Relaxed structures: amorphous Co59Fe30P11

A learned potential made each cell by melting and quenching, and DFT then relaxed it at 0 K.

A cell of the glass, with its volume free (Co59Fe30P11), relaxed in r2SCAN:
100
Lattice="10.4125 0 0 0 10.4125 0 0 0 10.4125" pbc="T T T"
Fe 10.098 1.054 0.134
Co 7.212 8.546 0.244
P 6.077 2.741 0.429
P 3.042 4.187 0.643
Fe 4.943 7.527 0.599
P 1.915 0.627 0.919
Co 5.207 4.896 0.921
Co 6.456 0.654 1.003
Co 10.045 3.288 1.034
P 4.563 9.914 0.955
Co 7.591 4.231 1.098
Fe 2.445 6.701 1.072
Co 0.932 9.148 1.24
Fe 4.004 2.001 1.344
Fe 9.626 5.564 1.492
Fe 9.183 7.858 1.534
Fe 7.117 6.516 1.713
Co 8.607 10.121 1.761
Co 1.527 4.883 2.144
Fe 8.332 2.008 2.227
Co 1.896 2.599 2.198
Co 0.123 1.054 2.397
Fe 3.252 8.577 2.414
Fe 6.178 8.817 2.41
Co 5.954 2.63 2.721
Co 4.725 6.694 2.752
Fe 3.859 4.35 2.911
Co 0.614 7.21 2.939
Co 4.681 0.304 3.042
Co 2.236 0.263 3.224
Co 6.267 4.93 3.219
Co 8.423 4.107 3.262
P 0.271 9.434 3.308
Fe 6.96 0.457 3.622
Fe 8.315 8.6 3.633
P 0.072 4.964 3.663
Co 3.592 2.205 3.926
Co 2.683 6.412 3.867
Co 8.724 6.361 3.93
Fe 10.235 2.673 4.027
Co 6.535 7.157 4.243
Co 9.161 0.4 4.385
Co 2.023 4.13 4.492
Co 2.15 8.626 4.565
Fe 4.654 8.773 4.578
Fe 7.642 2.563 4.92
Co 5.247 3.541 4.879
Co 4.605 5.782 5.026
Co 10.193 8.418 5.138
Co 5.43 1.164 5.27
P 1.66 1.934 5.276
Co 0.522 6.137 5.378
Co 6.956 9.267 5.425
Co 3.248 0.295 5.501
Co 6.955 5.061 5.471
Fe 9.178 4.468 5.763
Co 8.48 7.145 6.234
Co 9.848 1.874 6.266
Fe 0.941 10.216 6.342
Fe 3.479 3.167 6.384
Co 2.572 5.518 6.433
Co 3.653 7.59 6.359
P 8.937 9.74 6.378
Co 0.848 3.751 6.563
Fe 6.06 7.204 6.584
P 1.451 7.749 6.558
Co 7.365 0.982 6.738
Co 5.935 3.03 7.026
Fe 5.26 9.58 6.96
Co 4.912 5.168 7.397
Co 4.271 1.197 7.527
Co 8.275 3.083 7.65
Co 7.714 5.414 7.603
Fe 1.826 1.607 7.741
Co 10.16 8.398 7.746
Co 2.952 9.504 7.687
Fe 0.009 5.668 7.768
Co 7.572 8.956 8.025
Fe 9.555 0.626 8.204
Co 2.367 4.24 8.364
Co 4.661 7.688 8.446
Co 2.089 7.022 8.563
Co 10.374 3.042 8.731
Co 6.135 1.532 8.88
P 8.702 7.175 8.976
Co 6.507 4.095 9.136
Co 4.218 3.101 9.236
Co 1.172 10.032 9.175
Co 5.44 9.678 9.348
Fe 6.486 6.462 9.4
Fe 3.87 5.788 9.509
Co 3.453 0.674 9.64
Co 8.951 4.906 9.648
P 7.718 0.152 9.658
Co 9.404 9.185 9.93
Co 8.21 2.336 9.988
Fe 1.845 2.473 10.037
Fe 1.011 4.943 10.132
Fe 0.358 7.249 10.149
Fe 2.97 8.66 10.089

A cell of the glass, with its volume free (Co59Fe30P11), relaxed in r2SCAN:
100
Lattice="10.399 0 0 0 10.399 0 0 0 10.399" pbc="T T T"
Co 7.59 4.076 0.13
Fe 1.091 7.592 0.227
Co 1.638 5.106 0.332
Co 1.625 10.241 0.445
Co 5.645 2.552 0.723
Co 2.017 2.359 0.815
Co 3.872 0.795 0.953
Co 3.849 4.44 0.996
P 7.141 6.105 1.009
Co 9.068 7.546 0.971
P 5.046 9.111 0.961
Fe 6.417 0.333 1.512
Fe -0.001 3.523 1.474
Co 5.002 6.581 1.49
Co 6.846 8.185 1.585
Co 3.063 8.802 1.639
Co 10.106 1.038 1.751
P 8.431 9.839 1.77
Fe 7.888 2.365 1.882
Co 2.606 6.613 2.116
Co 8.716 5.128 2.175
Fe 6.077 4.279 2.268
Fe 0.568 8.761 2.265
Co 0.297 6.349 2.402
Co 1.976 4.372 2.531
P 2.146 0.373 2.588
Co 3.688 2.672 2.631
P 5.669 1.759 2.94
Co 4.263 0.049 3.34
Co 1.234 2.221 3.415
Fe 6.64 6.579 3.439
Fe 4.454 7.807 3.444
Co 8.673 8.34 3.403
Fe 4.179 5.199 3.468
Co 9.377 2.74 3.612
Fe 6.435 9.339 3.593
Co 8.168 0.598 3.686
Fe 0.078 10.387 3.918
P 7.86 4.451 3.95
Co 0.222 4.666 4.08
Co 2.331 8.897 4.114
Co 6.916 2.643 4.391
Co 2.159 6.212 4.393
Co 0.288 7.767 4.543
Co 8.793 6.307 4.56
Co 2.509 3.663 4.715
Co 4.477 2.037 4.921
Fe 2.427 0.914 5.179
Co 4.297 9.071 5.432
Co 6.088 0.29 5.455
Co 6.471 5.175 5.536
Fe 6.633 7.881 5.508
Co 10.063 1.486 5.621
P 4.491 4.141 5.567
Co 8.676 9.419 5.627
Fe 4.431 6.627 5.66
P 7.963 1.426 5.891
Co 8.748 3.905 5.906
Co 0.254 5.825 6.127
Co 0.779 9.701 6.072
Co 0.744 3.44 6.292
Co 2.116 7.58 6.33
Fe 6.089 2.723 6.623
Fe 2.513 5.148 6.678
Fe 8.428 6.46 6.854
P 10.273 7.933 6.928
Co 3.105 2.72 6.959
Co 2.902 9.657 7.164
Fe 4.523 0.883 7.335
Fe 1.156 1.316 7.417
Co 6.096 6.664 7.547
Co 4.889 4.608 7.644
Co 5.375 8.999 7.552
Co 7.672 8.55 7.686
Co 7.065 0.499 7.769
Fe 8.929 2.352 7.77
Fe 7.381 4.514 7.934
Co 3.778 7.162 7.945
Fe 9.378 10.276 7.934
Co 9.786 4.854 8.08
Co 1.324 6.422 8.504
Fe 1.173 9.326 8.646
Co 6.386 2.61 8.897
Fe 1.38 3.463 8.888
P 3.147 5.01 8.962
Co 9.636 7.719 8.999
Co 2.736 1.011 9.097
Co 7.752 6.474 9.31
Fe 4.057 2.846 9.351
Fe 3.576 9.211 9.491
Co 5.477 0.47 9.595
Co 5.706 7.8 9.621
Co 0.278 1.445 9.68
P 9.452 3.313 9.709
Fe 5.551 5.139 9.836
Fe 7.506 9.363 9.883
Co 8.162 1.306 10.061
Fe 3.375 6.886 10.249
Co 9.802 5.503 10.392
Fe 9.849 9.678 10.377

A cell of the glass, with its volume free (Co59Fe30P11), relaxed in r2SCAN:
100
Lattice="10.4207 0 0 0 10.4207 0 0 0 10.4207" pbc="T T T"
Fe 5.125 4.092 0.065
Co 0.502 6.58 0.198
Co 3.638 0.216 0.303
Fe 1.723 9.05 0.304
Co 1.244 1.37 0.514
Co 6.548 1.874 0.644
Fe 9.175 2.306 0.714
Co 9.641 8.465 0.712
Co 7.279 8.194 0.875
Co 8.238 0.036 1.026
Fe 3.524 2.589 1.041
Co 4.814 8.321 1.048
Co 2.734 7.005 1.148
Co 7.293 4.074 1.473
Co 1.251 3.615 1.628
Co 5.778 5.981 1.748
Fe 8.619 6.392 1.651
Co 3.556 4.935 1.754
Fe 6.027 10.111 1.932
P 0.383 5.504 2.057
Co 0.402 10.027 2.056
P 2.461 0.973 2.313
Co 2.943 9.259 2.309
Co 5.358 3.371 2.501
Co 0.817 7.725 2.504
Fe 9.175 3.87 2.746
Co 7.299 1.853 2.817
Co 8.895 8.635 2.931
P 9.143 0.678 2.959
Co 4.724 1.238 3.064
Co 4.051 7.193 3.139
Fe 6.443 7.845 3.134
Co 0.663 1.751 3.29
Co 2.964 3.073 3.375
Fe 2.171 5.781 3.604
Co 7.468 5.783 3.6
Co 9.833 6.053 3.944
Fe 4.706 5.055 3.982
Co 4.574 9.425 3.96
Fe 0.721 3.916 4.131
Fe 7.14 10.174 4.113
Co 6.981 3.71 4.266
Co 2.844 0.778 4.546
Co 9.052 2.328 4.513
Co 2.37 8.393 4.493
Fe 0.124 8.061 4.938
Co 8.102 7.981 5.047
Co 9.682 10.287 4.95
Co 4.789 2.754 5.078
P 7.008 1.722 5.412
Co 3.501 6.588 5.483
Co 5.762 8.354 5.519
Fe 2.642 3.896 5.589
Fe 5.179 0.474 5.736
Co 0.725 1.943 5.748
Fe 6.343 6.04 5.686
P 8.672 5.964 5.79
P 1.394 10.05 5.798
Co 1.105 5.813 5.898
Fe 9.871 4 6.178
P 4.669 4.709 6.339
Fe 3.574 9.317 6.438
Fe 7.747 9.896 6.547
Co 2.759 1.555 6.768
Co 8.862 1.676 6.787
Fe 7.012 3.606 6.767
Fe 1.765 7.814 6.981
Co 9.593 7.509 7.177
Fe 4.589 7.22 7.441
Co 7.228 7.474 7.374
Fe 10.065 9.983 7.352
Co 1.504 3.619 7.636
P 5.763 9.357 7.642
Co 6.442 1.413 7.687
Co 2.987 5.469 7.69
Co 4.456 3.118 7.821
Co 8.215 5.343 7.876
Co 4.245 0.498 8.172
Co 5.765 5.322 8.208
Fe 0.386 5.649 8.314
Co 0.463 1.562 8.362
Co 1.957 10.019 8.435
Co 9.371 3.359 8.454
P 0.257 8.228 8.966
Fe 8.228 9.123 9.011
Fe 8.303 1.121 9.062
Co 2.719 2.073 9.198
Co 2.265 7.174 9.154
Fe 3.933 8.774 9.212
Fe 7.164 3.428 9.294
Co 6.161 7.721 9.349
Co 8.775 6.924 9.502
P 4.972 1.92 9.605
P 0.795 3.335 9.848
Co 2.589 4.662 9.92
Fe 6.082 10.181 9.925
Co 10.181 10.363 9.899
Fe 4.365 6.321 9.959
Co 7.012 5.67 10.163
Co 9.288 4.663 10.405

A cell of the glass, with its volume free (Co59Fe30P11), relaxed in r2SCAN:
100
Lattice="10.4204 0 0 0 10.4204 0 0 0 10.4204" pbc="T T T"
Co 3.165 5.188 0.027
Co 7.817 4.758 0.266
Co 5.132 0.819 0.404
Co 9.444 0.217 0.484
Fe 6.924 7.284 0.538
Co 1.307 9.914 0.498
Fe 9.009 2.453 0.695
Fe 5.566 4.745 0.798
Fe 10.263 7.617 1.003
Co 3.583 9.594 0.994
Co 2.908 1.804 1.073
Co 1.302 3.661 1.084
Co 5.792 9.198 1.508
Co 9.653 5.28 1.568
Co 8.175 9.128 1.577
Co 7.058 0.979 1.747
Co 1.736 6.013 1.757
Co 4.381 6.818 1.768
Co 0.628 1.433 1.941
Co 5.175 2.619 1.916
Co 2.051 8.192 2.142
Co 7.543 3.427 2.31
Fe 3.514 4.488 2.329
Co 7.006 5.77 2.458
Co 0.023 9.431 2.623
P 9.784 3.11 2.711
Co 2.315 0.034 2.765
Fe 4.733 0.535 3.006
Co 8.944 0.873 3.086
P 6.151 7.702 3.167
Fe 8.492 7.531 3.253
Co 4.071 8.698 3.348
Fe 2.75 2.306 3.369
Fe 1.185 4.251 3.45
Co 5.538 4.168 3.611
Fe 0.334 6.888 3.602
Co 6.933 9.707 3.623
Co 9.135 5 3.826
Co 6.669 1.819 4.01
Co 2.598 6.438 3.966
Co 0.678 0.696 4.335
Co 4.849 6.309 4.324
Co 1.726 8.814 4.395
P 7.45 3.782 4.639
P 4.649 2.205 4.799
Co 9.758 2.779 4.912
Co 3.374 4.143 4.858
Co 7.108 6.013 4.942
Fe 9.712 9.094 4.944
Fe 3.075 0.361 5.091
P 8.003 0.442 5.155
Co 1.573 2.501 5.495
Co 9.34 6.765 5.498
Fe 0.803 5.007 5.625
Fe 3.764 8.315 5.636
Fe 7.262 8.377 5.658
Co 5.686 0.357 5.84
Fe 5.565 4.431 6.157
Co 8.763 4.533 6.211
Co 1.206 7.323 6.193
Co 3.346 6.006 6.257
Co 9.783 0.8 6.477
Fe 7.59 2.317 6.598
Fe 1.265 9.604 6.621
Co 5.539 6.838 6.79
P 2.392 3.958 6.999
Fe 4.09 2.368 7.099
P 7.796 6.397 7.197
P 5.564 9.041 7.242
Co 9.371 8.33 7.304
Fe 10.337 2.991 7.415
Fe 3.703 10.231 7.361
Fe 7.801 10.242 7.439
Co 1.757 1.344 7.508
Fe 10.151 5.758 7.721
Fe 3.19 7.862 7.912
Co 6.095 3.274 8.202
Co 1.981 5.844 8.191
Fe 4.28 4.929 8.285
Co 5.751 1.005 8.369
Co 8.179 4.172 8.395
Co 7.12 8.103 8.479
Co 10.236 10.3 8.633
Co 8.575 1.724 8.8
Co 6.455 5.712 8.881
Fe 0.663 7.886 8.904
P 2.069 9.689 8.868
Co 2.245 3.384 9.144
Fe 3.354 1.049 9.354
Co 8.883 6.454 9.515
Fe 4.92 9.04 9.523
Co 10.037 3.884 9.632
P 8.888 8.693 9.683
Fe 0.747 1.723 9.87
Co 4.457 3.033 9.915
P 4.752 6.741 9.917
Fe 7.137 10.248 9.971
Co 0.82 5.678 10.121
Co 2.609 7.595 10.274
Co 6.784 2.572 10.36
